Relaxed point defects in InScSe2 (R-3m)

Each is one defect in a periodic cell, named by the atoms that it adds and removes. Nearby atoms may have rearranged, and its site needn't be the most stable one. Unless it was free, the lattice is the bulk crystal's, which may come from another functional.

One Se vacancy (In12Sc12Se23, charge +2), relaxed in r2SCAN+rVV10:
47
Lattice="-7.7926 2.2495 -7.6089 -1.9481 -7.8733 -7.6089 -9.7407 1.1248 7.6089" pbc="T T T"
Sc -9.731 -3.14 -11.561
Se -5.895 -5.634 -9.922
Se -7.823 -2.28 -9.927
Se -11.64 -2.238 -9.916
In -15.588 -4.468 -7.66
In -9.708 -1.12 -7.698
In -3.94 -4.546 -7.641
In -5.909 -1.132 -7.65
In -7.808 2.236 -7.567
In -7.897 -4.552 -7.363
In -11.599 -4.543 -7.362
Se -13.599 -3.387 -5.374
Se -5.886 -3.391 -5.376
Se -11.762 -0.042 -5.395
Se -7.779 -6.744 -5.305
Se -17.578 -3.402 -5.29
Se -9.736 -3.36 -5.303
Se -3.821 -6.79 -5.22
Se -7.795 0.087 -5.215
Sc -9.956 1.004 -3.921
Sc -5.642 1.012 -3.947
Sc -13.619 -5.618 -3.79
Sc -9.721 -5.609 -3.753
Sc -5.809 -5.622 -3.788
Sc -15.607 -2.262 -3.837
Sc -11.715 -2.272 -3.773
Sc -7.78 -2.218 -3.783
Sc -3.9 -2.248 -3.826
Sc -13.67 1.115 -3.781
Se -7.773 -4.489 -2.272
Se -9.747 -1.099 -2.272
Se -5.814 -1.094 -2.298
Se -1.958 -1.131 -2.282
Se -11.671 2.236 -2.281
Se -11.708 -4.497 -2.24
Se -13.679 -1.145 -2.248
Se -15.589 2.236 -2.243
In -11.651 0.03 -0.185
In -9.717 -3.388 -0.051
In -5.87 -3.394 -0.06
In -3.876 0.031 -0.09
In -7.784 0.129 0.235
Se -11.675 -2.171 2.174
Se -7.786 -2.203 2.224
Se -13.567 1.103 2.177
Se -9.717 1.144 2.301
Sc -9.725 -1.103 3.815

One Sc vacancy (In12Sc11Se24, charge -3), relaxed in r2SCAN+rVV10:
47
Lattice="-7.7926 2.2495 -7.6089 -1.9481 -7.8733 -7.6089 -9.7407 1.1248 7.6089" pbc="T T T"
Sc -9.73 -3.397 -11.422
Se -9.722 -5.617 -9.854
Se -5.859 -5.625 -9.939
Se -11.639 -2.253 -9.879
Se -7.797 -2.272 -9.944
In -15.634 -4.516 -7.808
In -11.635 -4.491 -7.413
In -7.747 -4.475 -7.364
In -9.728 -1.083 -7.331
Se -7.707 -6.767 -5.376
Se -17.548 -3.388 -5.374
Se -13.614 -3.364 -5.391
Se -9.712 -3.295 -5.377
Se -3.881 -6.756 -5.289
Se -11.652 0.015 -5.255
Se -7.786 0.012 -5.284
Se -5.866 -3.391 -5.24
Sc -13.629 -5.63 -3.869
Sc -15.613 -2.271 -3.88
Sc -11.665 -2.298 -3.808
Sc -3.895 -2.254 -3.809
Sc -5.853 1.138 -3.807
Sc -13.659 1.164 -3.807
Sc -5.849 -5.625 -3.748
Sc -7.793 -2.26 -3.747
Sc -9.709 1.14 -3.737
Se -13.67 -1.149 -2.359
Se -1.923 -1.118 -2.378
Se -5.819 -1.09 -2.269
Se -11.773 -4.488 -2.239
Se -9.765 -1.143 -2.224
Se -15.612 2.161 -2.236
Se -11.708 2.232 -2.226
Se -7.71 -4.459 -2.147
In -13.675 -3.361 -0.288
In -5.785 -3.347 -0.254
In -15.597 -0.055 -0.283
In -9.77 -3.423 -0.203
In -11.741 -0.034 0.243
In -7.759 0.043 0.194
In -3.857 -0.024 0.281
Se -9.818 1.077 2.142
Se -7.764 -2.239 2.213
Se -11.712 -2.292 2.26
Se -13.683 1.119 2.26
Sc -9.735 -1.123 3.738
In -9.783 1.094 7.358

One In vacancy (In11Sc12Se24, charge -1), relaxed in r2SCAN+rVV10:
47
Lattice="-7.7926 2.2495 -7.6089 -1.9481 -7.8733 -7.6089 -9.7407 1.1248 7.6089" pbc="T T T"
Sc -9.74 -3.383 -11.428
Se -9.742 -5.627 -9.872
Se -5.847 -5.628 -9.886
Se -7.794 -2.253 -9.889
Se -11.683 -2.249 -9.886
In -15.699 -4.499 -7.616
In -11.693 -4.481 -7.609
In -7.769 -4.487 -7.601
In -13.63 -1.125 -7.612
In -9.679 -1.025 -7.603
Se -7.78 -6.748 -5.357
Se -17.544 -3.384 -5.35
Se -9.731 -3.365 -5.352
Se -5.824 -3.361 -5.352
Se -3.871 -6.76 -5.346
Se -13.632 -3.373 -5.347
Se -11.688 -0.002 -5.33
Se -7.787 0.028 -5.349
Sc -13.623 -5.623 -3.801
Sc -9.729 -5.62 -3.808
Sc -5.817 -5.628 -3.831
Sc -15.601 -2.261 -3.827
Sc -11.689 -2.272 -3.789
Sc -7.781 -2.224 -3.828
Sc -3.873 -2.236 -3.794
Sc -13.651 1.134 -3.79
Sc -9.74 1.122 -3.809
Sc -5.849 1.125 -3.817
Se -11.684 -4.525 -2.272
Se -7.782 -4.495 -2.293
Se -13.649 -1.134 -2.271
Se -9.739 -1.132 -2.268
Se -5.838 -1.124 -2.273
Se -1.927 -1.115 -2.274
Se -15.6 2.262 -2.277
Se -11.689 2.253 -2.269
In -13.58 -3.463 -0.019
In -9.789 -3.475 0.004
In -11.701 -0.011 -0.013
In -7.777 -0.016 0
In -3.767 -0.001 -0.007
In -15.632 0.09 -0.001
Se -9.729 1.13 2.249
Se -11.678 -2.244 2.265
Se -7.785 -2.247 2.26
Se -13.624 1.131 2.265
Sc -9.732 -1.116 3.807

One interstitial Se atom (In12Sc12Se25, charge -2), relaxed in r2SCAN+rVV10:
49
Lattice="-7.7926 2.2495 -7.6089 -1.9481 -7.8733 -7.6089 -9.7407 1.1248 7.6089" pbc="T T T"
Se -11.7 -4.524 -12.66
Sc -9.713 -3.378 -11.299
Se -5.795 -5.517 -9.946
Se -7.682 -2.26 -9.944
Se -11.646 -2.175 -9.845
Se -9.69 -5.593 -9.715
In -3.847 -5.085 -7.707
In -9.594 -0.993 -7.663
In -6.309 -0.837 -7.694
In -15.698 -4.593 -7.599
In -11.644 -4.481 -7.592
In -7.529 -4.348 -7.543
In -7.928 2.174 -7.327
Se -13.626 -3.386 -5.482
Se -7.736 -6.718 -5.365
Se -9.686 -3.338 -5.368
Se -11.575 0.07 -5.396
Se -17.616 -3.415 -5.34
Se -7.823 0.012 -5.053
Se -6.128 -3.533 -5.011
Sc -3.933 -2.276 -4.179
Sc -15.557 -2.229 -3.965
Sc -11.684 -2.231 -3.937
Sc -13.623 1.122 -3.933
Sc -13.605 -5.608 -3.841
Sc -9.684 -5.592 -3.823
Sc -5.837 1.156 -3.694
Sc -5.881 -5.658 -3.583
Sc -7.843 -2.258 -3.585
Sc -9.758 1.12 -3.608
Se -13.631 -1.121 -2.603
Se -11.659 -4.443 -2.389
Se -1.979 -1.14 -2.411
Se -15.526 2.246 -2.376
Se -9.84 -1.162 -2.181
Se -5.76 -1.122 -2.24
Se -11.774 2.19 -2.177
Se -7.86 -4.534 -2.052
In -9.876 -3.416 0.016
In -5.759 -3.324 -0.02
In -7.752 0.028 0.006
In -11.599 0.052 0.039
In -3.72 0.058 -0.05
Se -13.942 -1.334 0.513
Se -7.797 -2.226 2.127
Se -11.522 -2.362 2.347
Se -9.657 1.174 2.3
Se -13.655 1.314 2.338
Sc -9.709 -1.104 3.774

One interstitial Se atom (In12Sc12Se25, charge -1, atomic moments summing to 0.7 μB), relaxed in r2SCAN+rVV10:
49
Lattice="-7.7926 2.2495 -7.6089 -1.9481 -7.8733 -7.6089 -9.7407 1.1248 7.6089" pbc="T T T"
Sc -9.712 -3.376 -11.299
Se -5.787 -5.528 -9.913
Se -11.643 -2.165 -9.851
Se -7.686 -2.248 -9.916
Se -9.696 -5.598 -9.738
In -3.818 -5.1 -7.726
In -9.641 -1.002 -7.681
In -6.327 -0.779 -7.723
In -15.692 -4.551 -7.589
In -11.63 -4.433 -7.601
In -7.618 -4.398 -7.546
In -7.903 2.186 -7.337
Se -13.626 -3.373 -5.467
Se -11.586 0.061 -5.381
Se -7.723 -6.725 -5.343
Se -17.606 -3.413 -5.321
Se -9.683 -3.327 -5.345
Se -3.907 -6.758 -5.077
Se -6.111 -3.527 -5.057
Se -7.808 0 -5.075
Sc -3.923 -2.265 -4.146
Sc -9.689 -5.597 -3.859
Sc -15.552 -2.228 -3.942
Sc -11.686 -2.231 -3.912
Sc -13.622 1.117 -3.91
Sc -13.602 -5.599 -3.839
Sc -5.833 1.153 -3.692
Sc -5.853 -5.669 -3.596
Sc -7.835 -2.232 -3.598
Sc -9.748 1.124 -3.638
Se -13.629 -1.121 -2.556
Se -11.648 -4.462 -2.387
Se -1.97 -1.137 -2.413
Se -15.536 2.26 -2.381
Se -5.75 -1.125 -2.242
Se -7.844 -4.529 -2.114
Se -9.839 -1.13 -2.139
Se -11.744 2.171 -2.136
In -3.748 0.021 -0.069
In -9.835 -3.438 0.023
In -5.772 -3.332 -0.009
In -11.669 0.009 0.049
In -7.708 0.018 0.002
Se -14.003 -1.342 0.565
Se -7.784 -2.235 2.141
Se -9.707 1.146 2.22
Se -11.515 -2.356 2.335
Se -13.64 1.326 2.335
Sc -9.704 -1.108 3.768

One interstitial Sc atom (In12Sc13Se24, charge +3), relaxed in r2SCAN+rVV10:
49
Lattice="-7.7926 2.2495 -7.6089 -1.9481 -7.8733 -7.6089 -9.7407 1.1248 7.6089" pbc="T T T"
Sc -9.727 -3.409 -11.372
Se -5.835 -5.57 -9.857
Se -7.743 -2.27 -9.855
Se -11.701 -2.242 -9.913
Se -9.763 -5.638 -9.839
Sc -5.867 -3.386 -8.297
In -11.795 -4.484 -7.703
In -15.533 -4.383 -7.674
In -9.775 -1.126 -7.618
In -8.28 -4.782 -7.252
Se -5.836 -3.365 -5.515
Se -17.574 -3.4 -5.367
Se -13.608 -3.374 -5.364
Se -7.801 -6.767 -5.318
Se -3.877 -6.759 -5.312
Se -9.758 -3.37 -5.317
Se -11.698 -0.005 -5.292
Se -7.796 0.022 -5.31
Sc -15.613 -2.263 -3.997
Sc -13.587 -5.607 -3.803
Sc -9.741 -5.622 -3.756
Sc -5.841 -5.635 -3.815
Sc -11.712 -2.255 -3.792
Sc -7.798 -2.238 -3.812
Sc -3.882 -2.241 -3.818
Sc -13.652 1.107 -3.792
Sc -9.768 1.105 -3.761
Sc -5.867 1.151 -3.764
Se -7.758 -4.48 -2.3
Se -9.747 -1.148 -2.264
Se -5.841 -1.139 -2.303
Se -1.959 -1.133 -2.305
Se -11.708 2.255 -2.266
Se -11.695 -4.494 -2.231
Se -13.704 -1.166 -2.249
Se -15.584 2.243 -2.239
In -9.612 -3.389 -0.059
In -7.835 -0.1 -0.097
In -5.79 -3.339 -0.004
In -3.914 -0.031 -0.005
In -11.682 0.003 0.06
In -13.182 -3.616 0.36
In -15.575 0.526 0.363
Se -7.776 -2.221 2.245
Se -11.646 -2.276 2.299
Se -9.721 1.135 2.278
Se -13.632 1.175 2.297
Sc -9.7 -1.091 3.805
In -9.79 1.094 7.444

One interstitial Sc atom (In12Sc13Se24, charge +2, atomic moments summing to 0.6 μB), relaxed in r2SCAN+rVV10:
49
Lattice="-7.7926 2.2495 -7.6089 -1.9481 -7.8733 -7.6089 -9.7407 1.1248 7.6089" pbc="T T T"
Sc -9.729 -3.402 -11.38
Se -9.764 -5.639 -9.871
Se -11.704 -2.24 -9.914
Se -5.84 -5.58 -9.835
Se -7.753 -2.27 -9.839
Sc -5.853 -3.378 -8.224
In -11.792 -4.483 -7.665
In -15.547 -4.399 -7.638
In -13.594 -1.099 -7.589
In -9.758 -1.111 -7.639
In -8.321 -4.806 -7.316
Se -5.833 -3.366 -5.497
Se -17.555 -3.39 -5.355
Se -13.617 -3.374 -5.359
Se -7.781 -6.771 -5.328
Se -3.901 -6.778 -5.29
Se -9.756 -3.351 -5.329
Se -11.704 -0.009 -5.298
Se -7.822 0.012 -5.289
Sc -15.604 -2.26 -3.914
Sc -13.594 -5.608 -3.81
Sc -9.733 -5.617 -3.802
Sc -5.844 -5.636 -3.812
Sc -11.716 -2.25 -3.795
Sc -7.801 -2.243 -3.815
Sc -3.873 -2.236 -3.814
Sc -13.651 1.103 -3.796
Sc -9.781 1.099 -3.753
Sc -5.858 1.147 -3.772
Se -11.682 -4.502 -2.298
Se -7.771 -4.486 -2.302
Se -9.746 -1.153 -2.255
Se -5.844 -1.143 -2.304
Se -1.94 -1.123 -2.291
Se -15.586 2.258 -2.304
Se -11.715 2.256 -2.253
Se -13.694 -1.157 -2.233
In -11.65 -6.721 -0.085
In -7.832 -0.095 -0.06
In -9.634 -3.389 -0.029
In -11.712 -0.015 0.021
In -3.894 -0.025 -0.026
In -13.128 -3.689 0.298
In -15.606 0.61 0.294
Se -7.781 -2.235 2.248
Se -11.654 -2.272 2.298
Se -9.736 1.128 2.252
Se -13.63 1.164 2.297
Sc -9.705 -1.096 3.795

One interstitial In atom (In13Sc12Se24, charge +3), relaxed in r2SCAN+rVV10:
49
Lattice="-7.7926 2.2495 -7.6089 -1.9481 -7.8733 -7.6089 -9.7407 1.1248 7.6089" pbc="T T T"
In -9.73 -5.618 -15.167
Sc -9.759 -3.459 -11.233
Se -9.823 -5.671 -9.753
Se -5.864 -5.597 -9.765
Se -11.724 -2.285 -9.783
Se -7.779 -2.281 -9.765
In -3.88 -4.536 -7.597
In -15.625 -4.43 -7.552
In -5.868 -1.093 -7.598
In -11.702 -4.464 -7.502
In -7.789 -4.498 -7.548
In -13.647 -1.13 -7.54
In -9.745 -1.11 -7.543
Se -7.803 -6.715 -5.332
Se -3.858 -6.711 -5.31
Se -13.674 -3.408 -5.281
Se -9.718 -3.399 -5.332
Se -5.759 -3.326 -5.341
Se -11.688 0.002 -5.313
Se -7.742 0.016 -5.31
Se -17.586 -3.404 -5.236
Sc -5.823 -5.537 -3.86
Sc -11.692 -2.319 -3.879
Sc -7.708 -2.275 -3.862
Sc -9.705 1.147 -3.884
Sc -13.697 1.159 -3.877
Sc -15.673 -2.3 -3.798
Sc -9.653 -5.573 -3.692
Sc -13.633 -5.554 -3.61
Sc -3.93 -2.27 -3.601
Sc -5.927 1.152 -3.624
Se -7.74 -4.47 -2.25
Se -13.692 -1.156 -2.306
Se -9.674 -1.199 -2.316
Se -11.719 2.342 -2.313
Se -11.65 -4.464 -2.209
Se -5.893 -1.139 -2.175
Se -1.947 -1.125 -2.176
Se -15.537 2.265 -2.209
In -11.661 0.012 -1.251
In -9.699 -3.444 0.062
In -7.769 -0.035 0.108
In -3.888 -0.011 0.065
In -11.716 -0.013 1.374
Se -7.839 -2.264 2.329
Se -11.656 -2.342 2.436
Se -13.702 1.2 2.438
Se -9.684 1.156 2.423
Sc -9.679 -1.157 3.997

One interstitial In atom (In13Sc12Se24, charge +1), loosely relaxed in r2SCAN+rVV10:
49
Lattice="-7.7926 2.2495 -7.6089 -1.9481 -7.8733 -7.6089 -9.7407 1.1248 7.6089" pbc="T T T"
In -9.752 -5.639 -14.921
Sc -9.729 -3.355 -11.271
Se -5.742 -5.553 -9.917
Se -7.678 -2.199 -9.91
Se -9.686 -5.591 -9.724
Se -11.638 -2.23 -9.689
In -15.7 -4.575 -7.56
In -11.629 -4.468 -7.581
In -7.599 -4.393 -7.564
In -13.659 -1.137 -7.589
In -9.665 -1.071 -7.568
Se -13.661 -3.403 -5.486
Se -7.679 -6.686 -5.386
Se -9.629 -3.307 -5.386
Se -11.575 0.066 -5.435
Se -17.607 -3.412 -5.285
Se -3.898 -6.747 -5.069
Se -7.799 -0.001 -5.07
Se -5.873 -3.39 -5.025
Sc -11.677 -2.229 -3.973
Sc -13.616 1.124 -3.974
Sc -13.64 -5.643 -3.911
Sc -9.69 -5.594 -3.943
Sc -15.562 -2.233 -3.926
Sc -5.828 1.128 -3.667
Sc -5.843 -5.639 -3.598
Sc -7.805 -2.239 -3.599
Sc -3.857 -2.226 -3.601
Sc -9.727 1.138 -3.625
Se -13.607 -1.107 -2.559
Se -11.652 -4.471 -2.511
Se -15.544 2.269 -2.511
Se -1.853 -1.072 -2.267
Se -7.875 -4.544 -2.163
Se -9.831 -1.156 -2.164
Se -11.766 2.191 -2.161
Se -5.803 -1.087 -2.082
In -13.352 -4.195 -0.277
In -16.124 0.653 -0.268
In -11.571 0.074 -0.104
In -9.868 -3.426 0.045
In -7.735 0.035 0.03
In -3.814 0.028 0.037
In -14.138 -1.433 0.411
Se -7.83 -2.253 2.124
Se -9.767 1.107 2.14
Se -11.776 -2.279 2.354
Se -13.708 1.07 2.353
Sc -9.757 -1.119 3.702

Se in place of one Sc atom (In12Sc11Se25, charge -1), relaxed in r2SCAN+rVV10:
48
Lattice="-7.7926 2.2495 -7.6089 -1.9481 -7.8733 -7.6089 -9.7407 1.1248 7.6089" pbc="T T T"
Sc -9.754 -3.401 -11.413
Se -5.796 -5.631 -9.972
Se -9.72 -5.648 -9.869
Se -7.851 -2.308 -9.907
Se -11.666 -2.236 -9.81
In -5.834 -1.468 -7.812
In -15.65 -4.532 -7.693
In -11.618 -4.47 -7.557
In -3.953 -4.523 -7.64
In -7.715 -4.449 -7.494
In -9.731 -0.783 -7.448
Se -9.677 -2.994 -5.749
Se -17.547 -3.36 -5.378
Se -13.615 -3.329 -5.423
Se -7.825 -6.752 -5.258
Se -3.933 -6.743 -5.273
Se -11.765 0.087 -5.337
Se -7.723 0.057 -5.333
Se -5.824 -3.468 -5.214
Sc -11.619 -2.229 -3.962
Sc -13.643 -5.605 -3.947
Sc -15.589 -2.27 -3.852
Sc -7.785 -2.21 -3.88
Se -9.773 -5.607 -3.797
Sc -3.895 -2.248 -3.816
Sc -9.729 1.132 -3.787
Sc -5.816 1.145 -3.828
Sc -5.855 -5.653 -3.698
Sc -13.693 1.103 -3.689
Se -11.656 -4.508 -2.385
Se -1.961 -1.037 -2.428
Se -7.89 -4.492 -2.299
Se -13.544 -1.219 -2.317
Se -9.739 -1.151 -2.345
Se -5.84 -1.117 -2.283
Se -11.704 2.2 -2.219
Se -15.635 1.864 -1.904
In -5.907 -3.391 -0.138
In -0.092 -0.069 -0.142
In -9.778 -3.383 -0.009
In -7.742 0.001 0.045
In -11.613 0.012 0.059
In -3.87 0.056 0.087
Se -13.657 1.102 2.166
Se -11.694 -2.262 2.255
Se -7.786 -2.233 2.312
Se -9.648 1.121 2.276
Sc -9.741 -1.167 3.853

Se in place of one Sc atom (In12Sc11Se25, charge -3), loosely relaxed in r2SCAN+rVV10:
48
Lattice="-7.7926 2.2495 -7.6089 -1.9481 -7.8733 -7.6089 -9.7407 1.1248 7.6089" pbc="T T T"
Sc -9.797 -3.346 -11.412
Se -5.871 -5.578 -9.974
Se -7.819 -2.203 -10.02
Se -11.711 -2.241 -9.881
Se -9.711 -5.57 -9.816
In -5.833 -1.363 -7.756
In -15.637 -4.477 -7.687
In -7.65 -4.275 -7.585
In -11.63 -4.449 -7.479
In -9.737 -1.099 -7.256
Se -7.352 -6.748 -5.964
Se -17.608 -3.357 -5.416
Se -13.625 -3.298 -5.438
Se -9.699 -3.272 -5.363
Se -7.821 0.038 -5.263
Se -3.945 -6.729 -5.195
Se -11.652 0.041 -5.154
Se -5.953 -3.394 -5.147
Se -8.848 -6.567 -3.988
Sc -13.657 -5.586 -3.947
Sc -15.644 -2.213 -3.933
Sc -11.667 -2.294 -3.801
Sc -3.95 -2.263 -3.815
Sc -13.677 1.212 -3.793
Sc -5.878 1.19 -3.828
Sc -6.068 -5.668 -3.731
Sc -7.817 -2.223 -3.669
Sc -9.734 1.189 -3.684
Se -1.964 -1.064 -2.479
Se -13.711 -1.134 -2.403
Se -11.802 -4.5 -2.275
Se -5.816 -0.994 -2.254
Se -9.801 -1.11 -2.191
Se -11.723 2.239 -2.169
Se -7.618 -4.259 -1.881
Se -15.778 2.059 -1.898
In -13.697 -3.37 -0.336
In -9.847 -3.385 -0.163
In -5.669 -3.191 -0.16
In -0.169 -0.02 -0.064
In -3.566 -0.368 -0.012
In -7.804 0.046 0.025
In -11.851 -0.057 0.198
Se -9.955 1.076 2.024
Se -7.79 -2.178 2.196
Se -13.756 1.14 2.224
Se -11.763 -2.26 2.269
Sc -9.765 -1.067 3.697

Se in place of one Sc atom (In12Sc11Se25, charge -2, atomic moments summing to 0.6 μB), relaxed in r2SCAN+rVV10:
48
Lattice="-7.7926 2.2495 -7.6089 -1.9481 -7.8733 -7.6089 -9.7407 1.1248 7.6089" pbc="T T T"
Sc -9.749 -3.405 -11.413
Se -5.781 -5.626 -10.012
Se -7.823 -2.294 -9.954
Se -9.7 -5.632 -9.849
Se -11.614 -2.224 -9.81
In -15.664 -4.536 -7.709
In -11.604 -4.466 -7.542
In -7.646 -4.419 -7.491
In -9.777 -0.74 -7.389
Se -9.655 -2.985 -5.735
Se -13.602 -3.334 -5.473
Se -17.569 -3.37 -5.399
Se -7.753 0.042 -5.288
Se -3.953 -6.752 -5.233
Se -7.814 -6.721 -5.215
Se -5.851 -3.471 -5.159
Se -11.728 0.109 -5.237
Sc -13.645 -5.626 -4.02
Sc -11.613 -2.255 -3.955
Sc -15.595 -2.271 -3.913
Se -9.763 -5.61 -3.81
Sc -3.892 -2.251 -3.818
Sc -7.782 -2.234 -3.795
Sc -5.827 1.154 -3.831
Sc -13.701 1.125 -3.683
Sc -9.726 1.137 -3.724
Sc -5.839 -5.633 -3.618
Se -1.933 -1.033 -2.476
Se -11.677 -4.527 -2.409
Se -13.592 -1.241 -2.405
Se -9.755 -1.16 -2.287
Se -5.811 -1.081 -2.303
Se -11.713 2.2 -2.16
Se -7.709 -4.398 -2.064
Se -15.662 1.861 -1.914
In -15.542 -0.38 -0.253
In -13.682 -3.383 -0.152
In -5.778 -3.299 -0.206
In -9.813 -3.382 -0.096
In -0.144 -0.089 -0.139
In -7.707 0.009 0.08
In -11.754 -0.083 0.171
In -3.862 0.017 0.152
Se -9.826 1.016 2.03
Se -13.71 1.094 2.171
Se -11.72 -2.301 2.269
Se -7.77 -2.221 2.262
Sc -9.75 -1.146 3.765

Sc in place of one Se atom (In12Sc13Se23, charge +1), relaxed in r2SCAN+rVV10:
48
Lattice="-7.7926 2.2495 -7.6089 -1.9481 -7.8733 -7.6089 -9.7407 1.1248 7.6089" pbc="T T T"
Sc -9.763 -3.253 -11.987
Se -11.584 -2.343 -10.115
Se -7.916 -2.404 -10.032
Se -5.986 -5.674 -9.888
Sc -9.827 -4.124 -9.19
In -4.037 -4.506 -7.699
In -15.42 -4.576 -7.639
In -13.589 -1.199 -7.573
In -5.914 -1.244 -7.608
In -7.798 2.143 -7.636
In -9.81 -1.222 -7.427
In -11.662 -4.723 -7.012
In -7.952 -4.738 -7.039
Se -3.959 -6.837 -5.517
Se -17.452 -3.457 -5.498
Se -7.817 -0.107 -5.373
Se -5.933 -3.437 -5.334
Se -11.652 -0.089 -5.277
Se -7.861 -6.795 -5.246
Se -13.565 -3.432 -5.204
Se -9.786 -3.436 -5.089
Sc -3.889 -2.267 -3.855
Sc -9.708 1.123 -3.916
Sc -5.852 1.073 -3.934
Sc -5.835 -5.701 -3.843
Sc -15.6 -2.296 -3.838
Sc -13.617 1.064 -3.758
Sc -13.682 -5.694 -3.66
Sc -7.781 -2.3 -3.72
Sc -9.746 -5.69 -3.572
Sc -11.703 -2.271 -3.616
Se -5.861 -1.182 -2.264
Se -11.559 2.223 -2.346
Se -7.714 -4.568 -2.197
Se -1.987 -1.261 -2.224
Se -13.662 -1.14 -2.202
Se -9.655 -1.04 -2.167
Se -15.57 2.122 -2.177
Se -11.736 -4.535 -2.078
In -7.652 0.834 -1.283
In -9.587 -3.288 0.029
In -4.041 -0.056 -0.007
In -11.554 0.15 -0.025
Se -11.676 -2.067 2.033
Se -7.743 -2.275 2.29
Se -13.632 1.095 2.256
Se -9.72 1.127 2.44
Sc -9.741 -1.183 3.791

Sc in place of one Se atom (In12Sc13Se23, charge +3, atomic moments summing to 1.2 μB), loosely relaxed in r2SCAN+rVV10:
48
Lattice="-7.7926 2.2495 -7.6089 -1.9481 -7.8733 -7.6089 -9.7407 1.1248 7.6089" pbc="T T T"
Sc -9.625 -3.208 -11.494
Se -5.78 -5.545 -9.939
Se -7.689 -2.237 -9.933
Se -11.571 -2.225 -9.818
In -9.554 -5.521 -9.526
In -6.009 -1.203 -7.652
In -9.535 -1.003 -7.695
In -4.057 -4.605 -7.633
In -15.521 -4.456 -7.617
In -11.335 -4.005 -7.315
Se -17.458 -3.328 -5.37
Se -13.489 -3.35 -5.412
Se -11.66 0.02 -5.416
Se -7.657 -6.684 -5.307
Se -3.763 -6.712 -5.267
Se -9.616 -3.291 -5.309
Se -5.737 -3.315 -5.283
Se -7.693 0.094 -5.275
Sc -9.795 1.089 -3.982
Sc -15.506 -2.206 -3.876
Sc -5.641 1.142 -3.892
Sc -13.563 -5.563 -3.806
Sc -9.639 -5.565 -3.798
Sc -5.714 -5.53 -3.78
Sc -11.621 -2.23 -3.816
Sc -7.645 -2.184 -3.783
Sc -13.586 1.172 -3.814
Sc -3.824 -2.207 -3.739
Se -11.621 -4.457 -2.281
Se -7.715 -4.454 -2.28
Se -13.598 -1.104 -2.325
Se -1.834 -1.06 -2.283
Se -15.515 2.286 -2.278
Se -9.652 -1.024 -2.237
Se -5.763 -1.033 -2.213
Se -11.558 2.267 -2.232
Sc -9.902 1.029 -0.562
In -5.799 -3.346 -0.113
In -3.69 0.124 -0.097
In -11.576 -6.68 -0.016
In -9.672 -3.341 -0.009
In -12.331 -0.377 0.181
In -7.193 0.06 0.304
Se -7.699 -2.132 2.199
Se -13.527 1.143 2.246
Se -9.651 1.176 2.159
Se -11.62 -2.168 2.251
Sc -9.652 -1.092 3.805

Sc in place of one Se atom (In12Sc13Se23, charge +5), loosely relaxed in r2SCAN+rVV10:
48
Lattice="-7.7926 2.2495 -7.6089 -1.9481 -7.8733 -7.6089 -9.7407 1.1248 7.6089" pbc="T T T"
Se -11.332 -4.692 -12.385
Sc -9.461 -2.979 -11.788
Se -5.894 -5.644 -9.925
Se -7.798 -2.306 -9.933
Se -11.625 -2.186 -9.933
Sc -11.353 -4.652 -9.66
In -9.659 -1.141 -7.657
In -15.537 -4.468 -7.639
In -7.884 -4.588 -7.401
In -11.585 -4.515 -6.791
Se -11.853 -0.153 -5.466
Se -7.759 -6.815 -5.35
Se -17.459 -3.4 -5.402
Se -5.833 -3.414 -5.434
Se -13.587 -3.413 -5.346
Se -9.69 -3.382 -5.264
Se -7.721 -0.026 -5.309
Sc -9.94 0.697 -4.119
Sc -5.636 1.031 -3.989
Sc -5.93 -5.569 -3.933
Sc -3.862 -2.186 -3.907
Sc -13.612 -5.648 -3.754
Sc -15.575 -2.267 -3.818
Sc -7.689 -2.237 -3.774
Sc -13.705 1.034 -3.814
Sc -9.678 -5.661 -3.732
Sc -11.708 -2.317 -3.73
Se -7.72 -4.528 -2.315
Se -1.948 -1.172 -2.292
Se -9.697 -1.129 -2.286
Se -5.76 -1.071 -2.3
Se -11.661 2.186 -2.306
Se -11.665 -4.545 -2.239
Se -13.644 -1.194 -2.201
Se -15.554 2.214 -2.201
In -3.779 0.031 -0.191
In -13.65 -3.558 -0.142
In -9.663 -3.401 -0.102
In -15.579 -0.034 -0.052
In -11.624 0.028 -0.13
In -5.932 -3.39 -0.044
In -0.047 -0.004 -0.038
In -7.772 0.094 0.148
Se -11.638 -2.021 2.068
Se -7.79 -2.218 2.238
Se -13.537 1.127 2.15
Se -9.68 1.114 2.316
Sc -9.682 -1.095 3.848

Sc in place of one Se atom (In12Sc13Se23, charge -1, atomic moments summing to 1.1 μB), relaxed in r2SCAN+rVV10:
48
Lattice="-7.7926 2.2495 -7.6089 -1.9481 -7.8733 -7.6089 -9.7407 1.1248 7.6089" pbc="T T T"
Se -11.741 -4.648 -12.758
Sc -9.779 -3.434 -11.429
Se -5.771 -5.72 -10.168
Se -7.789 -2.321 -9.932
Se -11.617 -2.284 -9.769
In -9.617 -5.788 -9.494
Sc -9.479 -3.174 -8.042
In -7.403 -5.469 -7.662
In -11.849 -4.904 -7.638
In -4.135 -4.709 -7.577
In -15.637 -4.562 -7.56
In -5.987 -1.354 -7.542
In -10.094 -0.275 -7.461
Se -17.598 -3.46 -5.386
Se -13.583 -3.397 -5.424
Se -9.701 -3.46 -5.349
Se -7.853 -0.095 -5.337
Se -5.834 -3.538 -5.242
Se -7.794 -6.891 -5.092
Se -11.775 -0.094 -5.087
Sc -13.573 -5.698 -3.998
Sc -15.568 -2.336 -3.92
Sc -5.797 0.984 -3.941
Sc -9.751 -5.724 -3.761
Sc -7.734 -2.327 -3.756
Sc -3.892 -2.319 -3.824
Sc -11.681 -2.36 -3.732
Sc -9.76 0.971 -3.67
Sc -5.867 -5.711 -3.647
Sc -13.726 1.003 -3.625
Se -1.909 -1.149 -2.497
Se -11.708 -4.613 -2.277
Se -5.802 -1.176 -2.304
Se -7.806 -4.551 -2.189
Se -13.695 -1.298 -2.193
Se -9.695 -1.28 -2.224
Se -15.701 2.153 -2.179
Se -11.714 2.129 -2.097
In -9.707 -3.404 0.045
In -5.83 -3.258 -0.038
In -11.628 -0.255 -0.013
In -0.093 0.009 -0.028
In -3.788 0.04 0.115
Se -13.619 0.988 2.11
Se -11.712 -2.379 2.236
Se -9.632 1.045 2.155
Se -7.767 -2.29 2.276
Sc -9.751 -1.195 3.704
